Relaxed surfaces of CdZn2O3 (Cc)

Miller indices refer to the conventional cell with roughly a = 5.9 Å, b = 10.2 Å, c = 5.8 Å, beta = 108.8°. A slab's termination, or an adsorbate's site, needn't be the most stable one. Unless it was free, the lattice is the bulk crystal's, which may come from another functional.

A (010) slab with H added as an adsorbate (4 Cd, 1 H, 12 O and 8 Zn atoms, net moment 0.8 μB), relaxed in r2SCAN with the first 12 atoms held:
25
Lattice="5.7147 0 0 -1.837 5.4609 0 0 0 22.8223" pbc="T T F"
O 4.744 0.582 5.949
Cd -0.794 2.642 6.123
O 1.085 3.523 6.089
Zn 1.213 5.362 6.27
Zn 0.014 0.011 7.536
O 1.837 0.784 7.485
Zn 1.96 2.759 7.651
O 3.788 3.515 7.801
O 4.852 0.801 9.143
Cd 2.817 0.017 9.327
Zn -0.916 2.753 9.342
O 0.995 3.284 9.331
Zn 1.926 2.743 10.998
O 3.844 3.271 11.013
Cd 3.854 5.46 10.952
O 1.999 0.79 11.208
Zn -0.844 2.708 12.564
O 0.953 3.504 12.564
Zn 2.871 0.023 12.809
O 4.712 0.761 12.841
Zn 0.25 0.043 14.047
O 3.931 3.534 14.238
O 1.966 0.581 14.444
Cd 1.783 2.736 14.502
H 4.488 3.279 14.989

A (010) slab with H added as an adsorbate (4 Cd, 1 H, 12 O and 8 Zn atoms), relaxed in r2SCAN with the first 12 atoms held:
25
Lattice="5.7147 0 0 -1.837 5.4609 0 0 0 22.8223" pbc="T T F"
O 4.744 0.582 5.949
Cd -0.794 2.642 6.123
O 1.085 3.523 6.089
Zn 1.213 5.362 6.27
Zn 0.014 0.011 7.536
O 1.837 0.784 7.485
Zn 1.96 2.759 7.651
O 3.788 3.515 7.801
O 4.852 0.801 9.143
Cd 2.817 0.017 9.327
Zn -0.916 2.753 9.342
O 0.995 3.284 9.331
Cd 5.634 0.04 11.032
Zn 1.937 2.752 10.972
O 3.848 3.3 11
O 1.969 0.804 11.183
Zn -0.785 2.738 12.51
O 0.975 3.528 12.588
Zn 2.8 0.041 12.803
O 4.647 0.852 12.918
Cd 2.354 2.741 14.156
Zn 0.105 0.176 14.29
O 1.877 0.692 14.389
O 3.141 4.336 15.424
H 3.741 4.013 16.107

A (010) slab (4 Cd, 12 O and 8 Zn atoms), relaxed in r2SCAN with the first 12 atoms held:
24
Lattice="5.7147 0 0 -1.837 5.4609 0 0 0 22.8223" pbc="T T F"
O 4.744 0.582 5.949
Cd -0.794 2.642 6.123
O 1.085 3.523 6.089
Zn 1.213 5.362 6.27
Zn 0.014 0.011 7.536
O 1.837 0.784 7.485
Zn 1.96 2.759 7.651
O 3.788 3.515 7.801
O 4.852 0.801 9.143
Cd 2.817 0.017 9.327
Zn -0.916 2.753 9.342
O 0.995 3.284 9.331
Cd 5.676 0.011 10.993
Zn 1.936 2.752 10.984
O 3.848 3.279 10.991
O 1.995 0.799 11.183
O 0.925 3.51 12.524
Zn -0.903 2.748 12.667
Zn 2.869 0.008 12.787
O 4.694 0.774 12.838
Zn -1.642 5.352 14.056
Cd 2.053 2.635 14.197
O 3.935 3.512 14.228
O 1.888 0.576 14.38

A (010) slab (4 Cd, 12 O and 8 Zn atoms), relaxed in HSE06+D4 with the first 12 atoms held:
24
Lattice="5.7147 0 0 -1.837 5.4609 0 0 0 22.8223" pbc="T T F"
O 4.744 0.582 5.949
Cd -0.794 2.642 6.123
O 1.085 3.523 6.089
Zn 1.213 5.362 6.27
Zn 0.014 0.011 7.536
O 1.837 0.784 7.485
Zn 1.96 2.759 7.651
O 3.788 3.515 7.801
O 4.852 0.801 9.143
Cd 2.817 0.017 9.327
Zn -0.916 2.753 9.342
O 0.995 3.284 9.331
Cd 5.678 0.012 10.97
Zn 1.943 2.749 10.971
O 3.847 3.294 10.979
O 1.985 0.794 11.154
O 0.935 3.509 12.511
Zn -0.896 2.755 12.645
Zn 2.871 0.008 12.753
O 4.698 0.776 12.796
Zn -1.65 5.366 14.031
Cd 2.066 2.645 14.176
O 3.932 3.526 14.198
O 1.88 0.598 14.331

A (010) slab with H added as an adsorbate (4 Cd, 1 H, 12 O and 8 Zn atoms), relaxed in HSE06+D4 with the first 12 atoms held:
25
Lattice="5.7147 0 0 -1.837 5.4609 0 0 0 22.8223" pbc="T T F"
O 4.744 0.582 5.949
Cd -0.794 2.642 6.123
O 1.085 3.523 6.089
Zn 1.213 5.362 6.27
Zn 0.014 0.011 7.536
O 1.837 0.784 7.485
Zn 1.96 2.759 7.651
O 3.788 3.515 7.801
O 4.852 0.801 9.143
Cd 2.817 0.017 9.327
Zn -0.916 2.753 9.342
O 0.995 3.284 9.331
Cd 5.695 0.007 10.944
Zn 1.93 2.746 10.988
O 3.84 3.291 10.995
O 1.994 0.793 11.176
Zn -0.855 2.717 12.546
O 0.941 3.515 12.535
Zn 2.869 0.034 12.783
O 4.717 0.765 12.808
Zn 0.222 0.043 14.063
O 3.921 3.534 14.239
O 1.948 0.6 14.413
Cd 1.79 2.735 14.424
H 4.478 3.252 14.979
